Relaxed crystal structures

SmTi2Ir2 (I4/mmm), relaxed in r2SCAN:
{"group": "I4/mmm", "cell": {"a": 4.257, "c": 10.723}, "sites": [["Sm", "2a", 0, 0, 0], ["Ti", "4d", 0, 0.5, 0.25], ["Ir", "4e", 0, 0, 0.3789]]}

ScTi2Ir2 (I4/mmm), relaxed in r2SCAN:
{"group": "I4/mmm", "cell": {"a": 4.155, "c": 10.663}, "sites": [["Sc", "2a", 0, 0, 0], ["Ti", "4d", 0, 0.5, 0.25], ["Ir", "4e", 0, 0, 0.3828]]}

ScTi2Rh2 (I4/mmm), relaxed in r2SCAN:
{"group": "I4/mmm", "cell": {"a": 4.157, "c": 10.487}, "sites": [["Sc", "2a", 0, 0, 0], ["Ti", "4d", 0, 0.5, 0.25], ["Rh", "4e", 0, 0, 0.381]]}

BaTi2Ir2 (I4/mmm), relaxed in r2SCAN:
{"group": "I4/mmm", "cell": {"a": 4.312, "c": 11.431}, "sites": [["Ba", "2a", 0, 0, 0], ["Ti", "4d", 0, 0.5, 0.25], ["Ir", "4e", 0, 0, 0.3702]]}
